Relaxed structures: P21/m Nb2Se3(10-1) on Fm-3m PbS(110)

3 cells of Nb2Se3(10-1) on 4 of PbS(110), with [111] along [1-1-1]; the film is strained by −0.6% and −2.6% in the plane and +1.3% along its normal. The learned potential PET-MAD placed the film on the substrate, for up to three pairs of terminations. DFT then relaxed up to 6 Å on each side of the interface, with the rest of the substrate held and the rest of the film rigid, and the same atoms of each slab alone.

The interface (24 Nb, 44 Pb, 44 S and 36 Se atoms), relaxed in r2SCAN+rVV10:
148
Lattice="8.4066 5.9444 0 -8.4066 5.9444 0 0 0 48" pbc="T T F"
Pb 0.002 0.223 7.345
Pb -4.202 6.167 7.345
Pb 0.002 6.167 7.345
Pb 4.205 6.167 7.345
S -0.003 2.885 7.42
S -4.206 8.829 7.42
S -0.003 8.829 7.42
S 4.201 8.829 7.42
S -6.305 5.978 9.195
S -2.101 5.978 9.195
S 2.102 5.978 9.195
S 6.305 5.978 9.195
Pb -2.104 3.016 9.263
Pb 2.099 3.016 9.263
Pb -2.104 8.96 9.263
Pb 2.099 8.96 9.263
Pb -0.002 0.081 11.565
S 0.002 2.871 11.593
Pb -4.205 6.025 11.565
Pb -0.002 6.025 11.565
Pb 4.202 6.025 11.565
S -4.201 8.815 11.593
S 0.002 8.815 11.593
S 4.206 8.815 11.593
Pb -2.102 2.972 13.588
Pb 2.102 2.972 13.588
S -6.305 5.944 13.588
S -2.102 5.944 13.588
S 2.102 5.944 13.588
S 6.305 5.944 13.588
Pb -2.102 8.917 13.588
Pb 2.102 8.917 13.588
Pb 0 0 15.69
S -4.203 2.972 15.69
S 0 2.972 15.69
S 4.203 2.972 15.69
Pb -4.203 5.944 15.69
Pb 0 5.944 15.69
Pb 4.203 5.944 15.69
S 0 8.917 15.69
Pb -2.102 2.972 17.792
Pb 2.102 2.972 17.792
S -6.305 5.944 17.792
S -2.102 5.944 17.792
S 2.102 5.944 17.792
S 6.305 5.944 17.792
Pb -2.102 8.917 17.792
Pb 2.102 8.917 17.792
Pb 0 0 19.893
S -4.203 2.972 19.893
S 0 2.972 19.893
S 4.203 2.972 19.893
Pb -4.203 5.944 19.893
Pb 0 5.944 19.893
Pb 4.203 5.944 19.893
S 0 8.917 19.893
Pb -2.102 2.972 21.995
Pb 2.102 2.972 21.995
S -6.305 5.944 21.995
S -2.102 5.944 21.995
S 2.102 5.944 21.995
S 6.305 5.944 21.995
Pb -2.102 8.917 21.995
Pb 2.102 8.917 21.995
S -4.208 8.795 23.944
Pb -0.014 0.1 24.029
S -0.054 2.894 24.032
Pb -4.199 5.998 24.005
Pb 0.018 6.028 24.04
Pb 4.192 6.064 24.013
S 4.211 8.832 23.956
S 0.111 8.853 24.054
S 2.068 6.016 26.141
Pb 2.051 3.046 26.185
Pb -2.066 8.992 26.183
S 6.316 5.994 26.337
S -6.331 5.987 26.419
S -2.11 5.984 26.426
Pb 2.188 8.997 26.401
Pb -2.208 3.045 26.533
S -4.181 8.926 28.001
S 0.018 8.899 28.008
S 0.009 2.942 28.086
Pb 4.126 5.986 28.126
Pb -0.053 0.23 28.214
Pb 0.074 6.163 28.182
Pb -4.185 6.277 28.274
S 4.318 8.685 28.705
Se 1.484 4.356 30.97
Se -1.334 6.275 31.005
Se 1.816 7.838 31.004
Se 4.687 5.81 31.132
Se -0.954 9.822 31.091
Se -4.176 8.248 31.2
Se 1.178 0.927 31.431
Se -1.599 2.896 31.419
Se -4.412 4.921 31.452
Nb 4.321 8.367 31.741
Nb 7.128 6.359 31.927
Nb 1.541 10.33 31.905
Nb 2.48 5.881 32.734
Nb -0.262 7.812 32.722
Nb -2.976 9.76 32.794
Nb 2.343 2.898 32.878
Nb -0.264 4.767 32.871
Nb -2.995 6.718 32.897
Nb -2.085 2.26 33.927
Nb -4.881 4.261 33.934
Nb -7.675 6.245 33.975
Se 3.848 7.702 34.215
Se 6.662 5.714 34.335
Se 1.061 9.676 34.309
Se 3.587 4.378 34.498
Se 0.786 6.351 34.554
Se -1.96 8.3 34.576
Se 0.42 2.862 34.702
Se -2.357 4.826 34.675
Se -5.164 6.828 34.666
Se -2.163 2.153 36.976
Se -4.965 4.135 36.976
Se -7.767 6.116 36.976
Se 5.889 4.631 37.151
Se 3.087 6.613 37.151
Se 0.285 8.594 37.151
Se 2.844 3.294 37.375
Se 0.042 5.275 37.375
Se -2.76 7.257 37.375
Nb 0.361 2.752 37.681
Nb -2.441 4.733 37.681
Nb -5.244 6.715 37.681
Nb 6.972 6.149 38.844
Nb 4.17 8.131 38.844
Nb 1.368 10.112 38.844
Nb 4.193 5.211 38.956
Nb 1.391 7.192 38.956
Nb -1.411 9.174 38.956
Nb 2.375 2.632 39.735
Nb -0.427 4.614 39.735
Nb -3.23 6.595 39.735
Se -0.076 2.136 40.217
Se -2.878 4.118 40.217
Se -5.68 6.099 40.217
Se 2.025 5.108 40.594
Se -0.777 7.089 40.594
Se -3.579 9.071 40.594
Se 5.261 6.705 40.7
Se 2.459 8.686 40.7
Se -0.343 10.668 40.7

The strained slab of P21/m Nb2Se3(10-1) alone (24 Nb and 36 Se atoms), relaxed in r2SCAN+rVV10:
60
Lattice="8.4066 5.9444 0 -8.4066 5.9444 0 0 0 23.04" pbc="T T F"
Se 1.483 4.253 6.65
Se 4.67 5.809 6.689
Se -1.325 6.219 6.69
Se 1.87 7.79 6.699
Se -4.142 8.217 6.676
Se -0.936 9.767 6.707
Se 1.172 0.857 7.101
Se -1.621 2.835 7.093
Se -4.429 4.821 7.097
Nb 7.121 6.296 7.58
Nb 4.328 8.282 7.576
Nb 1.519 10.261 7.581
Nb 5.341 3.808 8.388
Nb 2.556 5.771 8.381
Nb -0.246 7.759 8.393
Nb 2.491 2.78 8.52
Nb -0.243 4.716 8.514
Nb -3.096 6.735 8.503
Nb -2.074 2.212 9.622
Nb -4.878 4.198 9.625
Nb -7.682 6.172 9.63
Se 6.653 5.647 9.988
Se 3.854 7.63 9.981
Se 1.052 9.609 9.987
Se 3.607 4.309 10.19
Se 0.814 6.286 10.182
Se -1.997 8.274 10.174
Se 0.45 2.803 10.323
Se -2.353 4.782 10.306
Se -5.158 6.767 10.314
Se -2.151 2.103 12.644
Se -4.954 4.084 12.644
Se -7.756 6.066 12.644
Se 5.901 4.581 12.818
Se 3.099 6.562 12.818
Se 0.296 8.544 12.818
Se 2.856 3.244 13.042
Se 0.054 5.225 13.042
Se -2.749 7.206 13.042
Nb 0.372 2.702 13.348
Nb -2.43 4.683 13.348
Nb -5.232 6.665 13.348
Nb 6.983 6.099 14.511
Nb 4.181 8.08 14.511
Nb 1.379 10.062 14.511
Nb 4.204 5.16 14.624
Nb 1.402 7.142 14.624
Nb -1.4 9.123 14.624
Nb 2.386 2.582 15.403
Nb -0.416 4.563 15.403
Nb -3.218 6.545 15.403
Se -0.064 2.086 15.884
Se -2.866 4.068 15.884
Se -5.669 6.049 15.884
Se 2.036 5.058 16.262
Se -0.766 7.039 16.262
Se -3.568 9.021 16.262
Se 5.272 6.655 16.367
Se 2.47 8.636 16.367
Se -0.332 10.618 16.367
